Relaxed structures from a DFT study of an O vacancy near the interface of amorphous Al2O3 on amorphous InGa3Zn2O8

They can include metastable forms and reference structures, such as a clean host or a free molecule. Learned potentials proposed many of the starting structures, and made any amorphous part.

A periodic cell (Al52Ga30In10O157Zn20), relaxed in HSE06:
269
Lattice="11 0 0 0 11 0 0 0 25.3497" pbc="T T T"
Ga 8.312 4.046 0.172
O 7.877 9.336 0.23
O 0.295 9.852 0.296
In 2.559 3.805 0.365
Zn 7.563 0.298 0.702
Zn 3.59 0.58 0.664
O 5.538 7.153 0.663
Ga 5.51 5.211 0.965
Ga 3.432 7.286 1.023
Ga 9.589 9.07 0.973
O 3.646 5.398 1.131
O 5.752 3.187 1.155
O 8.859 5.539 1.237
O 1.496 7.63 1.218
In 10.921 6.149 1.29
O 8.805 2.911 1.522
Zn 10.741 2.851 1.46
O 2.953 2.224 1.644
O 0.259 1.01 1.678
O 3.294 9.988 1.693
Zn 1.43 9.659 1.918
O 8.992 10.548 2.141
O 6.332 0.421 2.207
O 9.981 7.823 2.416
O 0.312 4.372 2.545
Ga 6.122 2.169 2.6
O 5.963 5.494 2.795
O 3.89 7.705 2.829
Zn 8.394 6.651 2.884
O 7.179 8.107 2.931
Zn 8.517 3.981 3.082
Ga 10.286 0.424 3.16
Ga 2.957 1.937 3.426
Ga 5.622 7.276 3.362
Ga 3.861 9.72 3.413
In 7.315 10.078 3.494
O 0.423 9.961 3.618
O 4.7 2.593 3.827
O 7.351 2.612 3.899
Zn 4.694 4.647 3.943
Ga 0.055 8.056 4.011
O 2.986 0.272 4.079
O 10.129 2.085 4.169
Ga 0.337 3.616 4.201
Zn 2.337 7.035 4.298
O 5.445 9.749 4.347
O 8.665 5.384 4.352
O 1.922 2.814 4.626
O 8.789 10.895 4.858
O 3.242 5.41 4.951
O 3.005 8.817 5.024
Zn 1.718 10.32 5.127
Ga 8.404 1.732 5.154
O 5.503 7.259 5.221
Ga 5.466 2.486 5.559
O 10.024 8.12 5.591
O 5.858 4.276 5.65
O 0.426 4.657 5.74
Ga 4.673 8.803 5.905
O 6.664 1.167 5.97
In 7.678 5.134 6.181
In 2.442 3.996 6.403
Zn 4.712 5.946 6.381
Zn 10.743 6.465 6.433
O 8.595 2.938 6.572
O 4.003 2.468 6.706
In 9.203 9.727 6.663
O 0.685 10.359 6.732
O 4.558 10.412 6.926
Zn 10.298 3.72 7.059
O 7.193 9.275 7.232
Ga 6.309 10.87 7.247
O 9.342 5.474 7.418
O 1.288 7.079 7.475
O 6.34 6.042 7.634
Zn 1.422 0.839 7.674
O 0.939 2.712 7.661
O 4.264 8.021 7.73
O 3.648 5.101 7.811
Ga 0.899 8.8 7.81
O 8.96 0.366 8.075
Ga 4.379 1.936 8.409
In 7.965 2.24 8.549
O 10.146 8.932 8.486
O 6.081 1.165 8.622
Ga 3.88 9.767 8.582
Zn 2.878 6.738 8.706
O 3.084 0.72 8.789
In 6.2 7.855 8.751
Ga 5.396 4.853 8.914
O 2.122 9.383 8.999
O 7.093 4.042 9.129
Zn 8.695 5.232 9.274
Ga 0.432 2.77 9.51
O 9.665 3.26 9.479
O 5.455 9.69 9.62
O 4.502 3.265 9.661
O 0.281 0.894 9.808
Ga 9.615 10.974 9.783
O 7.839 7.257 9.894
Ga 9.534 7.961 9.921
O 1.675 4.029 9.975
O 4.906 6.334 9.96
Zn 1.966 0.002 10.311
O 10.123 6.288 10.329
Zn 6.24 0.245 10.526
O 8.19 1.037 10.538
O 2.203 6.938 10.688
Ga 3.154 3.365 10.892
O 9.769 9.512 11.004
In 0.771 5.489 11.198
O 2.998 9.842 11.402
O 2.458 1.771 11.542
In 9.096 2.591 11.684
Ga 4.438 6.408 11.749
Zn 7.829 6.338 11.76
O 10.945 3.534 11.947
Ga 2.239 8.318 11.95
O 5.336 1.044 12.062
O 3.635 4.691 12.075
O 8.22 4.481 12.164
O 6.083 6.963 12.395
Zn 3.689 0.198 12.563
O 10.305 1.101 12.843
Ga 1.097 1.531 12.834
Ga 9.866 9.11 12.86
O 3.521 7.479 13.02
O 8.5 7.866 12.954
O 0.634 8.308 12.998
O 0.613 5.629 13.292
Ga 6.201 1.859 13.425
O 1.988 0.08 13.561
O 8.043 2.108 13.613
Ga 6.743 8.263 13.557
O 6.025 3.669 13.702
Al 0.05 4.029 13.675
Zn 4.166 4.176 13.81
O 6.575 10.055 13.8
Al 7.836 4.1 13.85
O 1.296 2.857 14.066
Al 0.71 7.043 14.288
O 9.74 10.026 14.446
Ga 9.465 0.944 14.598
O 9.556 4.015 14.601
O 7.524 5.617 14.804
Al 3.761 7.5 14.86
O 5.531 1.366 15.129
O 4.239 5.717 15.065
O 5.806 7.62 15.111
O 3.4 9.301 15.117
Al 2.048 10.481 15.191
O 2.106 6.772 15.266
O 10.348 7.282 15.339
Al 6.496 10.851 15.339
O 3.325 3.437 15.509
Al 5.913 5.8 15.652
Al 1.477 2.518 15.85
Al 8.786 6.503 15.768
O 8.093 0.38 15.914
O 10.574 1.905 15.893
Al 2.577 5.124 15.905
Al 9.993 8.999 15.956
O 2.333 0.978 16.06
O 0.885 4.275 16.126
O 8.309 8.233 16.104
O 0.714 9.659 16.057
Al 4.826 2.705 16.184
Al 9.893 3.571 16.404
O 5.873 4.128 16.495
O 5.777 9.805 16.532
Al 6.641 8.224 16.751
Al 4.114 9.36 16.758
O 9.056 5.176 16.936
O 8.175 2.866 16.955
O 4.102 7.647 17.017
O 6.772 6.381 17.18
Al 7.399 4.407 17.371
Al 8.061 1.209 17.486
O 2.708 5.312 17.643
O 2.946 10.206 17.639
O 4.399 1.949 17.674
O 1.63 2.532 17.822
Al 1.203 9.62 17.793
Al 2.769 1.033 17.934
O 10.278 9.109 18.111
O 10.393 3.46 18.231
Al 1.256 4.344 18.249
Al 2.953 6.981 18.173
O 1.489 7.955 18.24
O 6.632 0.606 18.328
O 9.459 0.812 18.49
O 6.931 8.532 18.476
O 0.976 0.2 18.611
Al 0.02 1.805 18.572
O 0.201 5.736 18.578
Al 7.34 6.832 18.945
Al 9.56 5.057 18.973
Al 10.843 7.431 18.963
O 7.604 4.777 19.087
O 9.084 6.863 19.098
Al 5.236 1.537 19.213
Al 9.556 10.244 19.345
Al 6.468 10.052 19.403
O 4.808 9.341 19.646
O 3.505 0.916 19.668
O 3.547 6.811 19.803
O 1.94 4.258 20.045
O 6.071 2.895 20.121
O 6.04 6.426 20.084
O 8.063 10.066 20.22
O 0.549 1.881 20.287
Al 1.062 0.135 20.497
Al 6.225 4.686 20.513
O 5.826 0.449 20.616
O 2.178 9.727 20.587
O 9.871 4.698 20.698
O 0.287 7.482 20.678
Al 4.99 7.82 20.652
Al 3.853 10.441 20.674
Al 3.017 5.477 20.805
O 10.523 10.302 20.784
Al 1.391 3.049 21.228
O 4.443 4.56 21.348
Al 6.674 1.802 21.468
Al 0.141 5.824 21.546
Al 1.82 8.135 21.543
O 6.348 8.574 21.583
O 1.903 6.244 21.934
O 3.675 8.232 21.898
Al 7.709 9.542 21.878
O 8.344 2.328 21.987
O 7.26 4.871 22.021
Al 8.936 4.203 22.144
O 2.756 2.422 22.23
O 1.091 0.356 22.29
O 0.532 4.007 22.404
O 4.003 10.924 22.466
Al 4.217 3.347 22.616
Al 10.712 10.134 22.597
O 9.184 9.027 22.718
O 7.193 0.058 22.827
O 5.705 2.42 22.82
O 9.888 6.045 22.785
Al 2.565 0.802 23.035
O 0.891 8.785 23.056
O 5.049 6.383 23.339
Al 8.505 1.29 23.449
Al 6.621 5.783 23.41
Al 4.266 7.897 23.5
Al 5.462 10.778 23.501
Al 9.318 7.465 23.572
O 10.015 0.423 23.871
O 9.309 3.823 23.943
O 7.637 7.101 24.038
Al 0.076 3.967 24.059
O 5.455 9.123 24.14
O 4.105 3.444 24.373
O 2.152 0.523 24.688
Al 5.758 2.54 24.742
O 2.939 7.972 24.66
O 7.549 1.849 24.817
O 6.66 4.612 24.798
Al 1.119 8.342 24.805
O 5.149 0.824 24.882
O 0.547 2.547 24.989
O 10.324 7.668 25.027
O 0.929 5.062 25.139
Al 6.641 8.18 25.084
Al 0.436 0.702 25.199

A periodic cell (Al104Ga60In20O315Zn40, charge +2), relaxed in HSE06:
539
Lattice="11 11 0 -11 11 0 0 0 25.3497" pbc="T T T"
Ga -2.665 3.905 0.223
O 7.856 9.339 0.219
Ga -2.641 14.915 0.192
O -3.172 9.411 0.298
O 0.244 9.879 0.298
O 0.273 20.898 0.267
In 2.551 3.891 0.351
In 2.529 14.877 0.421
Zn -3.909 11.262 0.464
Zn -7.416 11.677 0.636
O 5.643 7.125 0.653
Zn 7.5 11.276 0.68
Zn 3.554 11.646 0.66
O -5.366 7.208 0.759
Ga -1.431 9.047 0.876
Ga -1.424 20.074 0.913
Ga 3.432 7.317 1.035
Ga -5.455 16.243 0.969
Ga 5.542 16.245 0.95
Ga 3.42 18.328 0.983
O 3.676 5.441 1.13
O -2.109 5.484 1.136
In -0.098 6.17 1.12
O -2.065 16.468 1.123
O 3.685 16.465 1.122
O 1.482 7.661 1.204
O -5.224 14.195 1.181
O 5.775 14.168 1.205
In -0.035 17.189 1.222
O 1.504 18.718 1.174
O -2.027 2.861 1.613
Zn -0.093 2.878 1.615
O -2.044 13.843 1.587
Zn -0.096 13.929 1.553
O 0.331 0.995 1.738
O -7.73 10.136 1.735
O 3.196 10.111 1.729
O 0.219 12.029 1.653
O -8.043 13.3 1.651
O 2.924 13.257 1.686
Zn 1.394 9.592 1.922
Zn -9.581 9.698 1.878
O 8.97 10.528 2.131
O 6.271 11.317 2.189
O -4.655 11.422 2.232
O 0.655 4.546 2.34
O -1.092 7.724 2.288
O 0.728 15.472 2.325
O -1.136 18.784 2.312
O -1.87 10.171 2.551
Ga 6.021 13.058 2.609
Ga -4.91 13.182 2.63
O 4.012 7.876 2.716
Zn -2.725 17.39 2.734
O -5.026 5.508 2.799
Zn -2.725 6.357 2.802
O -7.083 7.824 2.757
O -5.05 16.504 2.822
Ga 10.262 11.388 3.131
Ga -0.66 11.501 3.132
O 7.238 7.945 3.158
O -3.738 8.007 3.187
Zn -2.329 3.625 3.317
Ga -5.392 7.283 3.326
Zn -2.255 14.651 3.272
Ga 5.581 7.273 3.436
Ga 3.83 9.704 3.4
In 7.284 9.96 3.445
Ga -8.106 12.938 3.42
Ga -7.215 9.81 3.453
In -3.828 10.047 3.549
Ga 2.822 12.913 3.472
O 0.418 9.964 3.635
O 0.351 20.834 3.58
Ga -1.045 8.792 3.772
O -6.351 13.605 3.846
Zn 4.641 4.68 3.922
O 7.242 13.415 3.947
O 4.627 13.499 3.854
Zn 4.753 15.528 3.885
O 0.933 17.701 3.885
Ga -0.3 19.06 3.948
Ga 1.331 4.546 3.988
O -3.722 13.508 3.989
O -8.137 11.314 4.148
Ga 1.243 15.778 4.063
O 2.942 11.247 4.16
O -1.036 1.845 4.29
O -1.051 12.865 4.312
O -2.256 16.227 4.281
Zn 2.785 18.101 4.299
O -2.366 5.2 4.35
O 5.416 9.667 4.36
O -5.661 9.754 4.417
O 2.918 5.356 4.508
O 1.847 2.865 4.587
O 1.741 13.89 4.565
O 3.08 16.165 4.655
O 8.609 10.644 4.939
O -8.113 8.886 5.029
O -5.936 7.22 5.143
O 2.978 8.758 5.098
Zn -9.45 10.331 5.118
O -2.483 10.686 5.063
Zn 1.682 10.223 5.157
Ga 8.249 12.469 5.213
O 5.214 7.131 5.287
Ga -2.749 12.526 5.256
O -1.294 8.121 5.404
O 0.412 4.731 5.593
Zn 2.578 6.924 5.623
Ga 5.428 13.386 5.565
Ga -5.556 13.515 5.557
O 5.817 15.207 5.635
O -5.101 15.309 5.624
O -0.965 19.001 5.631
O 0.515 15.669 5.813
Zn -0.476 2.993 5.904
Ga 4.696 8.823 5.938
Zn -0.301 13.884 5.902
Ga -6.469 8.842 5.993
O 6.593 12.087 6.111
O -4.447 12.179 6.111
In -3.144 15.932 6.143
In -3.312 4.925 6.242
Zn -0.539 6.41 6.253
Zn 4.752 16.85 6.393
O -2.343 2.813 6.516
In 2.295 3.813 6.545
In 2.44 14.836 6.495
Zn 4.903 5.758 6.605
O -2.277 13.832 6.561
Zn -0.251 17.323 6.575
In 9.119 9.56 6.695
O 0.578 10.336 6.695
O 3.998 13.376 6.748
O 0.516 21.299 6.693
O 1.126 7.236 6.826
In -1.983 9.572 6.795
O -6.975 13.58 6.757
O 4.561 10.349 7.008
O -6.554 10.461 6.992
O 7.097 9.124 7.229
O -4 9.21 7.264
O 0.846 2.511 7.435
O 3.171 5.451 7.374
O -1.828 5.655 7.393
Ga -4.795 10.849 7.389
Ga 6.32 10.778 7.428
O 0.972 13.478 7.469
O -1.828 16.689 7.458
O 1.306 18.064 7.501
O -4.744 6.035 7.627
Ga 0.844 8.761 7.706
Zn 1.521 11.62 7.721
O 3.605 16.071 7.734
O -6.831 8.064 7.806
Zn -9.586 11.598 7.802
Ga 0.832 19.756 7.783
O 4.265 7.957 7.875
O -4.67 16.847 7.867
O 8.804 11.231 8.107
O -2.11 11.226 8.185
O -0.889 8.674 8.372
Ga -6.584 12.981 8.442
Ga 4.411 12.874 8.461
In 8.008 13.2 8.53
O -0.905 19.841 8.481
In -2.915 13.188 8.565
Ga 3.867 9.707 8.676
Ga -7.184 9.804 8.682
O 6.1 12.146 8.714
O -4.898 12.231 8.697
Zn 2.85 17.679 8.718
In -4.873 7.829 8.794
In 6.235 7.821 8.796
Zn 3.079 6.658 8.939
O 2.051 9.334 8.91
O -9.012 9.607 8.884
O 3.134 11.638 8.86
O -7.897 11.825 8.873
Ga 5.403 15.825 8.913
O -3.904 4.009 8.972
Ga 0.334 2.762 9.246
Zn -2.233 5.142 9.199
Ga 0.448 13.716 9.264
Ga -5.258 15.795 9.312
Zn -2.066 16.093 9.259
O -3.693 14.921 9.447
O -1.383 3.237 9.555
O 5.508 9.688 9.626
O -5.548 9.752 9.61
O -1.265 14.184 9.552
O 4.479 14.27 9.642
O -6.56 14.43 9.575
O 0.235 0.893 9.685
O 0.294 11.85 9.732
O 1.596 3.965 9.844
Ga 9.574 10.943 9.805
O -3.235 7.307 9.939
Ga -1.515 7.904 9.905
Ga -1.393 10.998 9.905
O 1.642 14.964 9.879
O -6.153 6.287 9.957
O -3.199 18.317 10.015
Ga -1.48 18.92 9.953
O 4.848 6.24 10.074
O -0.953 6.226 10.342
Zn 1.928 10.977 10.35
Zn -9.07 11.099 10.38
O -0.878 17.251 10.372
O 2.068 6.884 10.634
Zn 6.289 11.231 10.594
Zn -4.722 11.269 10.574
O 8.209 12.027 10.577
O -2.792 12.053 10.613
O 2.13 17.925 10.653
Ga 3.071 3.374 10.842
Ga 3.107 14.335 10.859
O -1.186 9.462 10.965
O -1.195 20.492 11.005
In 0.676 5.385 11.218
In 0.77 16.403 11.241
O -8.01 9.813 11.309
O 3.006 9.762 11.321
O 2.455 12.725 11.496
O -8.553 12.77 11.512
In -1.843 2.598 11.715
Zn -3.174 6.311 11.735
In -1.83 13.657 11.712
Zn -3.102 17.34 11.801
Ga 4.428 17.371 11.765
Ga 4.479 6.34 11.898
Ga 2.204 8.258 11.906
Ga 2.21 19.303 11.915
O -0.012 3.537 12.083
O -2.807 4.456 12.142
O 3.593 4.64 12.081
O 5.323 12.015 12.084
O -5.678 12.054 12.072
O 0.008 14.567 12.094
O 3.578 15.663 12.055
O -2.771 15.493 12.194
O -4.928 6.93 12.392
O 6.117 6.918 12.459
Zn -7.296 11.139 12.54
Zn 3.678 11.137 12.529
O -0.691 1.052 12.824
Ga 1.083 1.535 12.81
Ga -1.134 9.093 12.845
O -0.698 12.067 12.792
Ga 1.083 12.534 12.788
O -2.505 7.858 12.932
Ga -1.119 20.134 12.872
O 3.491 7.463 13.01
O 0.633 8.31 12.981
O 3.507 18.484 12.986
O -2.473 18.873 12.988
O 0.645 19.343 13.007
O 0.662 5.645 13.305
O 0.684 16.664 13.325
Ga 6.201 12.848 13.431
Ga -4.786 12.868 13.424
Ga -4.258 8.249 13.537
O 1.974 11.04 13.5
O -9.002 11.054 13.506
Ga 6.774 8.258 13.59
O -2.946 13.117 13.628
O 8.046 13.097 13.621
O -4.984 14.676 13.69
O 6.013 14.659 13.691
Al -3.166 4.096 13.836
O -4.433 10.044 13.778
O 6.585 10.048 13.808
Zn -6.871 15.096 13.819
Zn 4.143 15.135 13.789
Al 0.162 4.062 13.87
Al -3.153 15.102 13.868
Al 0.181 15.075 13.879
O 1.39 2.793 14.047
O 1.394 13.784 14.037
Al 0.721 7.063 14.287
Al 0.733 18.085 14.303
O -1.27 10.026 14.423
O 9.734 10.035 14.466
O -1.462 4.019 14.6
Ga -1.535 11.948 14.57
Ga 9.456 11.945 14.596
O -1.446 15.036 14.614
O -3.484 5.616 14.794
Al -7.228 7.513 14.829
O -3.482 16.616 14.823
Al 3.757 7.509 14.87
O 4.223 5.71 15.026
O 4.228 16.715 15.018
O -5.204 7.62 15.093
O 5.793 7.621 15.119
O -7.578 9.317 15.092
O 3.411 9.315 15.1
Al -8.947 10.478 15.147
Al 2.044 10.48 15.145
O -5.456 12.367 15.127
O 5.536 12.364 15.138
O 2.107 6.814 15.284
O -0.656 7.292 15.322
Al -4.497 10.844 15.319
Al 6.497 10.85 15.346
O 2.127 17.832 15.289
O -0.639 18.294 15.352
O 3.33 3.434 15.537
O 3.335 14.441 15.521
Al -5.1 5.799 15.63
Al -5.104 16.802 15.646
Al -2.213 6.504 15.742
Al 1.514 2.517 15.825
Al 1.528 13.521 15.814
O 0.87 15.306 15.85
Al -2.197 17.503 15.752
O -0.425 1.916 15.883
O 0.855 4.304 15.861
Al 2.557 5.139 15.867
Al -1.017 9.007 15.936
O -2.904 11.379 15.905
O 8.087 11.388 15.926
O -0.424 12.915 15.867
Al 2.568 16.146 15.859
O 0.714 9.661 16.029
O -8.664 11.96 16.047
O 2.343 11.96 16.043
Al -1.007 20.004 15.972
O 0.733 20.653 16.034
O -2.698 8.23 16.091
O -2.696 19.225 16.099
Al -6.16 13.703 16.185
Al 4.834 13.708 16.182
Al -1.144 3.571 16.385
Al -1.139 14.567 16.386
O -5.213 9.809 16.524
O 5.779 9.805 16.542
O -5.136 15.136 16.495
O 5.866 15.138 16.486
Al -4.366 8.221 16.742
Al -6.878 9.365 16.738
Al 4.112 9.366 16.747
Al 6.642 8.223 16.758
O -1.949 5.192 16.936
O -1.944 16.192 16.948
O -2.834 2.884 16.972
O 4.082 7.647 16.998
O -6.883 7.653 17.012
O -2.835 13.884 16.959
O -4.246 6.383 17.174
O -4.255 17.384 17.194
Al -3.618 4.433 17.368
Al -3.613 15.435 17.369
Al -2.943 12.219 17.469
Al 8.049 12.223 17.489
O 2.646 5.309 17.611
O -8.03 10.205 17.645
O 2.955 10.205 17.646
O 2.659 16.313 17.604
O -6.599 12.946 17.669
O 4.399 12.957 17.674
O 1.638 2.58 17.764
Al 1.205 9.634 17.762
O 1.642 13.583 17.759
Al 1.222 20.631 17.763
Al -8.225 12.034 17.91
Al 2.774 12.036 17.91
Al 2.928 6.981 18.15
O -0.723 9.134 18.096
Al 2.947 17.983 18.145
O -0.723 20.131 18.084
O -0.575 3.489 18.189
O 1.478 7.972 18.236
O -0.573 14.487 18.186
O 1.491 18.971 18.241
Al 1.27 4.346 18.341
O -4.366 11.625 18.331
O 6.626 11.629 18.345
Al 1.291 15.348 18.342
Al 0.021 1.813 18.513
O -4.073 8.54 18.47
O 6.938 8.546 18.482
O -1.538 11.837 18.472
O 9.462 11.828 18.474
Al 0.026 12.82 18.52
O 0.212 5.748 18.6
O -10.004 11.223 18.568
O 0.99 11.228 18.569
O 0.224 16.744 18.597
Al -1.445 5.079 18.946
Al -3.659 6.842 18.935
Al -1.436 16.078 18.943
Al -3.656 17.845 18.945
Al -0.162 7.456 18.955
Al -0.152 18.449 18.954
O -3.406 4.8 19.087
O -1.914 6.882 19.079
O -3.397 15.798 19.089
O -1.907 17.882 19.078
Al -5.766 12.558 19.21
Al 5.226 12.565 19.221
Al -1.442 10.269 19.327
Al 9.548 10.258 19.328
Al -4.525 10.073 19.379
Al 6.466 10.071 19.402
O -6.182 9.37 19.644
O 4.807 9.363 19.646
O -7.503 11.943 19.666
O 3.485 11.943 19.669
O 3.547 6.807 19.774
O 3.567 17.807 19.77
O 1.964 4.254 20.064
O -4.934 6.461 20.115
O 6.052 6.453 20.1
O -4.94 13.922 20.114
O 6.047 13.927 20.145
O 1.998 15.256 20.061
O 0.562 1.901 20.229
O -2.935 10.086 20.208
O 8.061 10.102 20.223
O 0.58 12.914 20.232
Al -9.931 11.156 20.459
Al 1.087 11.165 20.457
Al -4.763 15.71 20.511
Al 6.238 15.715 20.537
Al 4.994 7.843 20.641
Al -5.997 7.851 20.631
O 2.19 9.747 20.587
O -8.811 9.751 20.587
O -5.173 11.475 20.628
O 5.805 11.476 20.632
O -1.136 4.708 20.668
O 0.27 7.511 20.679
Al -7.143 10.473 20.656
Al 3.864 10.476 20.67
O -1.123 15.712 20.666
O 0.275 18.506 20.676
Al 3.028 5.499 20.812
O -0.462 10.339 20.755
Al 3.042 16.509 20.818
O -0.466 21.318 20.753
Al 1.382 3.036 21.224
Al 1.416 14.041 21.23
O 4.451 4.586 21.364
O 4.463 15.621 21.416
Al 0.127 5.832 21.51
Al 1.818 8.154 21.524
Al -4.32 12.841 21.452
Al 6.654 12.831 21.487
Al 0.143 16.83 21.518
Al 1.815 19.155 21.525
O -4.673 8.634 21.62
O 6.336 8.621 21.591
O 1.88 6.246 21.916
O -7.316 8.211 21.879
O 3.67 8.202 21.891
Al -3.288 9.589 21.87
Al 7.703 9.584 21.882
O 1.896 17.266 21.914
O -3.725 4.89 22.046
O -2.652 13.353 21.953
O 8.331 13.35 21.982
O -3.73 15.87 22.021
Al -2.041 4.214 22.142
Al -2.039 15.226 22.128
O -8.245 13.445 22.233
O 2.779 13.448 22.25
O -9.925 11.409 22.258
O 1.096 11.415 22.253
O 0.477 3.965 22.378
O 0.527 15.005 22.369
O -7.011 10.942 22.466
O 3.999 10.929 22.477
Al -0.273 10.184 22.564
Al -6.786 14.365 22.614
Al -0.291 21.174 22.572
O -1.806 9.065 22.698
Al 4.218 14.389 22.665
O -1.811 20.056 22.705
O -1.13 6.027 22.757
O -5.301 13.424 22.819
O -1.114 17.024 22.768
O -3.779 11.098 22.856
O 7.193 11.095 22.861
O 5.705 13.454 22.857
O 0.909 8.837 23.04
Al -8.454 11.823 23.014
Al 2.566 11.82 23.029
O 0.907 19.837 23.03
O 5.07 6.383 23.377
Al -5.527 10.81 23.438
Al -2.453 12.387 23.449
Al -4.36 16.764 23.422
Al -4.341 5.781 23.454
O -5.898 6.435 23.477
Al -1.672 7.478 23.497
Al -6.707 7.941 23.481
Al 4.275 7.896 23.492
Al 5.457 10.789 23.512
Al 8.514 12.356 23.465
Al -1.668 18.47 23.527
O -0.966 11.476 23.854
O 10.022 11.478 23.869
O -1.663 14.755 23.92
O -1.688 3.774 23.95
Al 0.076 3.942 24.046
O -3.332 7.139 24.038
Al 0.103 14.992 24.035
O -3.34 18.101 23.998
O 5.452 9.13 24.139
O -5.533 9.177 24.151
O -6.892 14.445 24.38
O 4.098 14.47 24.427
O -8.034 8.042 24.64
O 2.955 7.998 24.667
O 2.126 11.521 24.673
O -8.845 11.559 24.674
Al -5.209 13.648 24.724
O -4.319 4.6 24.84
Al 1.143 8.396 24.778
O -3.425 12.947 24.827
Al 5.743 13.569 24.773
O -4.322 15.557 24.793
Al 1.126 19.395 24.769
O -5.744 11.828 24.908
O 5.16 11.839 24.903
O 7.573 12.908 24.875
O 0.967 5.122 24.986
O -0.672 7.705 24.952
Al 6.656 8.168 25.031
O 0.584 13.601 25.017
O 0.976 16.15 25.017
O -0.659 18.707 24.974
O 0.565 2.585 25.063
Al -4.354 8.195 25.06
Al 0.434 0.742 25.208
Al 0.42 11.751 25.174
